Relaxed structures: Tl(0001) on Bi2O3(−101) (bismite structure)

The metal film is strained to fit the substrate, and the learned potential PET-MAD placed it. DFT then relaxed the substrate's upper half and the film's two nearest planes, with the rest of the film rigid.

The interface (32 Bi, 48 O and 48 Tl atoms), relaxed in r2SCAN+rVV10:
128
Lattice="7.4915 8.0783 0 -7.4915 8.0783 0 0 0 31.5943" pbc="T T F"
Bi 1.277 2.805 5.5
Bi 1.277 10.883 5.5
Bi -2.949 4.333 5.652
Bi -3.114 8.348 5.749
Bi 4.377 8.348 5.749
O -3.788 10.399 5.659
O 3.703 10.399 5.659
Bi -2.949 12.412 5.652
O 2.112 4.674 5.866
Bi 0.209 6.964 5.895
O 2.112 12.753 5.866
Bi 0.209 15.043 5.895
O -0.825 3.661 6.013
O -0.825 11.739 6.013
O -0.854 8.84 6.08
O 6.638 8.84 6.08
O -5.329 7.915 6.366
O 2.162 7.915 6.366
O -1.972 6.319 6.51
O 5.519 6.319 6.51
O 1.11 2.402 7.571
O 1.11 10.48 7.571
Bi -1.123 2.328 7.797
O -2.994 4.21 7.813
O -3.147 8.539 7.842
O 4.345 8.539 7.842
Bi -1.123 10.406 7.797
O -2.994 12.288 7.813
O 0.348 6.73 7.961
O 0.348 14.809 7.961
Bi 1.833 4.733 8.411
Bi 1.833 12.812 8.411
Bi -5.216 8.311 8.463
Bi 2.276 8.311 8.463
Bi -1.9 5.94 8.602
Bi -1.9 14.018 8.602
O -0.283 4.432 9.211
O -0.283 12.511 9.211
O -4.551 6.463 9.43
O 2.94 6.463 9.43
O 2.41 3.906 10.473
O 2.384 11.975 10.472
O -1.27 1.794 10.625
O -1.249 9.858 10.591
Bi -3.469 10.282 10.974
Bi 4.003 10.267 11.026
Bi 0.107 3.452 11.34
Bi -0.336 7.878 11.312
Bi 7.128 7.888 11.312
Bi 0.124 11.525 11.324
Bi -4.398 5.682 11.712
Bi 3.114 5.682 11.687
O -6.116 9.531 11.667
O 1.402 9.518 11.691
O -2.59 4.019 11.839
O -2.564 12.095 11.816
O -2.388 7.462 11.905
O 5.075 7.485 11.915
O 0.815 5.847 12.03
O 0.769 13.909 12.028
O -3.609 9.868 13.019
O 3.886 9.85 13.078
O -0.213 8.171 13.416
O 7.265 8.194 13.41
O 2.651 4.427 13.565
O 2.617 12.489 13.551
O -0.298 3.677 13.676
O -4.814 7.423 13.72
O -0.278 11.673 13.693
O 2.667 7.401 13.787
Bi -5.809 9.311 13.751
Bi 1.686 9.322 13.778
Bi -2.544 3.798 14.04
Bi 4.923 7.845 13.988
Bi -2.575 7.89 13.957
Bi -2.549 11.846 14.014
Bi 0.877 5.504 14.129
Bi 0.815 13.536 14.12
O -2.027 13.879 14.373
O -2.179 5.843 14.459
Tl -3.489 6.143 16.908
Tl 0.08 10.585 17.026
Tl 2.627 7.624 17.089
Tl -2.232 13.383 17.132
Tl -0.95 3.724 17.328
Tl 2.222 4.237 17.292
Tl -6.082 8.998 17.314
Tl 3.264 10.986 17.294
Tl -0.505 7.185 17.373
Tl 5.755 8.555 17.445
Tl -2.973 9.705 17.368
Tl 0.892 13.823 17.627
Tl 1.627 9.228 19.914
Tl -2.117 5.314 20.026
Tl 1.021 5.884 20.022
Tl 4.103 6.623 20.048
Tl -4.557 7.857 20.004
Tl -0.858 11.992 20.046
Tl 0.418 2.545 20.086
Tl -1.474 8.684 20.145
Tl 4.749 10.035 20.146
Tl -3.953 11.328 20.118
Tl 2.318 12.55 20.146
Tl -0.271 15.393 20.176
Tl -1.314 3.572 22.786
Tl 1.808 4.245 22.786
Tl -3.811 6.265 22.786
Tl -0.689 6.938 22.786
Tl 2.432 7.611 22.786
Tl 5.553 8.284 22.786
Tl -6.308 8.958 22.786
Tl -3.187 9.631 22.786
Tl -0.065 10.304 22.786
Tl 3.056 10.977 22.786
Tl -2.562 12.997 22.786
Tl 0.559 13.67 22.786
Tl 0.559 2.899 25.545
Tl -1.938 5.592 25.545
Tl 1.183 6.265 25.545
Tl 4.305 6.938 25.545
Tl -4.435 8.284 25.545
Tl -1.314 8.958 25.545
Tl 1.808 9.631 25.545
Tl 4.929 10.304 25.545
Tl -3.811 11.65 25.545
Tl -0.689 12.324 25.545
Tl 2.432 12.997 25.545
Tl -0.065 15.69 25.545

The substrate's slab alone (32 Bi and 48 O atoms), relaxed in r2SCAN+rVV10:
80
Lattice="7.4915 8.0783 0 -7.4915 8.0783 0 0 0 31.5943" pbc="T T F"
Bi 1.277 2.805 5.5
Bi 1.277 10.883 5.5
Bi -2.949 4.333 5.652
Bi -3.114 8.348 5.749
Bi 4.377 8.348 5.749
O -3.788 10.399 5.659
O 3.703 10.399 5.659
Bi -2.949 12.412 5.652
O 2.112 4.674 5.866
Bi 0.209 6.964 5.895
O 2.112 12.753 5.866
Bi 0.209 15.043 5.895
O -0.825 3.661 6.013
O -0.825 11.739 6.013
O -0.854 8.84 6.08
O 6.638 8.84 6.08
O -5.329 7.915 6.366
O 2.162 7.915 6.366
O -1.972 6.319 6.51
O 5.519 6.319 6.51
O 1.11 2.402 7.571
O 1.11 10.48 7.571
Bi -1.123 2.328 7.797
O -2.994 4.21 7.813
O -3.147 8.539 7.842
O 4.345 8.539 7.842
Bi -1.123 10.406 7.797
O -2.994 12.288 7.813
O 0.348 6.73 7.961
O 0.348 14.809 7.961
Bi 1.833 4.733 8.411
Bi 1.833 12.812 8.411
Bi -5.216 8.311 8.463
Bi 2.276 8.311 8.463
Bi -1.9 5.94 8.602
Bi -1.9 14.018 8.602
O -0.283 4.432 9.211
O -0.283 12.511 9.211
O -4.551 6.463 9.43
O 2.94 6.463 9.43
O -1.192 1.763 10.509
O 2.418 3.873 10.459
O -1.19 9.841 10.509
O 2.415 11.951 10.459
Bi -3.441 10.227 10.997
Bi 4.052 10.225 11
Bi 0.152 3.429 11.298
Bi -0.335 7.889 11.263
Bi 7.154 7.89 11.264
Bi 0.153 11.506 11.296
Bi -4.378 5.666 11.707
Bi 3.118 5.668 11.702
O -6.048 9.488 11.65
O 1.442 9.489 11.652
O -2.514 3.957 11.818
O -2.418 7.615 11.837
O 5.067 7.623 11.835
O -2.515 12.037 11.815
O 0.826 5.799 12.016
O 0.824 13.878 12.019
O -3.577 9.877 13.057
O 3.914 9.872 13.06
O -0.199 8.179 13.361
O 7.286 8.189 13.359
O 2.676 12.497 13.549
O 2.681 4.426 13.551
O -0.23 3.574 13.663
O -4.771 7.385 13.66
O 2.718 7.384 13.663
Bi -5.767 9.275 13.718
Bi 1.723 9.277 13.721
O -0.23 11.643 13.666
Bi -2.537 7.836 13.927
Bi 4.953 7.836 13.927
Bi -2.508 3.8 13.989
Bi -2.514 11.881 13.987
Bi 0.813 5.439 14.087
O -1.901 5.813 14.109
Bi 0.805 13.504 14.088
O -1.889 13.892 14.085

The strained film alone (48 Tl atoms), relaxed in r2SCAN+rVV10:
48
Lattice="7.4915 8.0783 0 -7.4915 8.0783 0 0 0 31.5943" pbc="T T F"
Tl -3.555 6.293 17.114
Tl 2.648 7.675 17.183
Tl 2.054 4.307 17.322
Tl -6.094 9.046 17.298
Tl -2.986 9.722 17.343
Tl 0.129 10.46 17.27
Tl 3.282 11.041 17.302
Tl -2.33 13.152 17.281
Tl -1.077 3.691 17.356
Tl -0.474 7.096 17.417
Tl 5.755 8.437 17.412
Tl 0.803 13.815 17.488
Tl -4.566 7.877 20.006
Tl 1.654 9.238 20.007
Tl 0.42 2.545 20.09
Tl -2.105 5.313 20.071
Tl 1.036 5.893 20.087
Tl 4.133 6.617 20.068
Tl -1.476 8.681 20.131
Tl 4.766 10.016 20.125
Tl -3.951 11.314 20.094
Tl -0.841 12.008 20.095
Tl 2.307 12.598 20.104
Tl -0.233 15.385 20.156
Tl -1.314 3.572 22.786
Tl 1.808 4.245 22.786
Tl -3.811 6.265 22.786
Tl -0.689 6.938 22.786
Tl 2.432 7.611 22.786
Tl 5.553 8.284 22.786
Tl -6.308 8.958 22.786
Tl -3.187 9.631 22.786
Tl -0.065 10.304 22.786
Tl 3.056 10.977 22.786
Tl -2.562 12.997 22.786
Tl 0.559 13.67 22.786
Tl 0.559 2.899 25.545
Tl -1.938 5.592 25.545
Tl 1.183 6.265 25.545
Tl 4.305 6.938 25.545
Tl -4.435 8.284 25.545
Tl -1.314 8.958 25.545
Tl 1.808 9.631 25.545
Tl 4.929 10.304 25.545
Tl -3.811 11.65 25.545
Tl -0.689 12.324 25.545
Tl 2.432 12.997 25.545
Tl -0.065 15.69 25.545

The substrate's slab alone (32 Bi and 48 O atoms), relaxed in r2SCAN+rVV10:
80
Lattice="7.4915 8.0783 0 -7.4915 8.0783 0 0 0 31.5943" pbc="T T F"
Bi 1.277 2.805 5.5
Bi 1.277 10.883 5.5
Bi -2.949 4.333 5.652
Bi -3.114 8.348 5.749
Bi 4.377 8.348 5.749
O -3.788 10.399 5.659
O 3.703 10.399 5.659
Bi -2.949 12.412 5.652
O 2.112 4.674 5.866
Bi 0.209 6.964 5.895
O 2.112 12.753 5.866
Bi 0.209 15.043 5.895
O -0.825 3.661 6.013
O -0.825 11.739 6.013
O -0.854 8.84 6.08
O 6.638 8.84 6.08
O -5.329 7.915 6.366
O 2.162 7.915 6.366
O -1.972 6.319 6.51
O 5.519 6.319 6.51
O 1.11 2.402 7.571
O 1.11 10.48 7.571
Bi -1.123 2.328 7.797
O -2.994 4.21 7.813
O -3.147 8.539 7.842
O 4.345 8.539 7.842
Bi -1.123 10.406 7.797
O -2.994 12.288 7.813
O 0.348 6.73 7.961
O 0.348 14.809 7.961
Bi 1.833 4.733 8.411
Bi 1.833 12.812 8.411
Bi -5.216 8.311 8.463
Bi 2.276 8.311 8.463
Bi -1.9 5.94 8.602
Bi -1.9 14.018 8.602
O -0.283 4.432 9.211
O -0.283 12.511 9.211
O -4.551 6.463 9.43
O 2.94 6.463 9.43
O -1.155 1.756 10.455
O 2.433 3.869 10.467
O -1.154 9.834 10.454
O 2.433 11.944 10.465
Bi -3.436 10.21 11
Bi 4.056 10.209 11
Bi -0.325 7.902 11.239
Bi 7.166 7.902 11.238
Bi 0.158 3.424 11.283
Bi 0.159 11.501 11.282
O -6.032 9.477 11.634
O 1.458 9.475 11.634
Bi -4.364 5.67 11.692
Bi 3.128 5.667 11.691
O -2.475 3.922 11.803
O -2.424 7.686 11.805
O 5.068 7.686 11.805
O -2.476 12.001 11.804
O 0.862 5.79 11.998
O 0.862 13.868 11.998
O -3.582 9.892 13.068
O 3.908 9.892 13.068
O -0.203 8.188 13.339
O 7.288 8.189 13.338
O 2.71 4.434 13.554
O -4.755 7.379 13.616
O 2.737 7.378 13.616
O 2.711 12.512 13.554
O -0.192 3.561 13.662
Bi -5.761 9.266 13.706
Bi 1.73 9.265 13.706
O -0.193 11.639 13.663
Bi -2.525 7.833 13.903
Bi 4.965 7.833 13.902
Bi -2.504 3.81 13.972
O -1.868 5.816 13.996
Bi -2.504 11.888 13.972
O -1.867 13.895 13.997
Bi 0.828 5.42 14.068
Bi 0.826 13.499 14.068

The strained film alone (48 Tl atoms), relaxed in r2SCAN+rVV10:
48
Lattice="7.4915 8.0783 0 -7.4915 8.0783 0 0 0 31.5943" pbc="T T F"
Tl -1.239 3.321 16.457
Tl 1.883 3.994 16.457
Tl -3.736 6.013 16.457
Tl -0.615 6.687 16.457
Tl 2.507 7.36 16.457
Tl 5.628 8.033 16.457
Tl -6.233 8.706 16.457
Tl -3.112 9.38 16.457
Tl 0.01 10.053 16.457
Tl 3.131 10.726 16.457
Tl -2.487 12.745 16.457
Tl 0.634 13.418 16.457
Tl 0.342 2.265 19.222
Tl -2.155 4.958 19.222
Tl 0.967 5.631 19.222
Tl 4.088 6.304 19.222
Tl -4.652 7.651 19.222
Tl -1.53 8.324 19.222
Tl 1.591 8.997 19.222
Tl 4.713 9.67 19.222
Tl -4.028 11.016 19.222
Tl -0.906 11.69 19.222
Tl 2.215 12.363 19.222
Tl -0.282 15.056 19.222
Tl -1.343 3.252 21.907
Tl 1.778 3.925 21.907
Tl -3.84 5.945 21.907
Tl -0.719 6.618 21.907
Tl 2.403 7.291 21.907
Tl 5.524 7.965 21.907
Tl -6.338 8.638 21.907
Tl -3.216 9.311 21.907
Tl -0.095 9.984 21.907
Tl 3.027 10.657 21.907
Tl -2.592 12.677 21.907
Tl 0.53 13.35 21.907
Tl 0.53 2.579 24.665
Tl -1.968 5.272 24.665
Tl 1.154 5.945 24.665
Tl 4.275 6.618 24.665
Tl -4.465 7.965 24.665
Tl -1.343 8.638 24.665
Tl 1.778 9.311 24.665
Tl 4.9 9.984 24.665
Tl -3.84 11.331 24.665
Tl -0.719 12.004 24.665
Tl 2.403 12.677 24.665
Tl -0.095 15.37 24.665
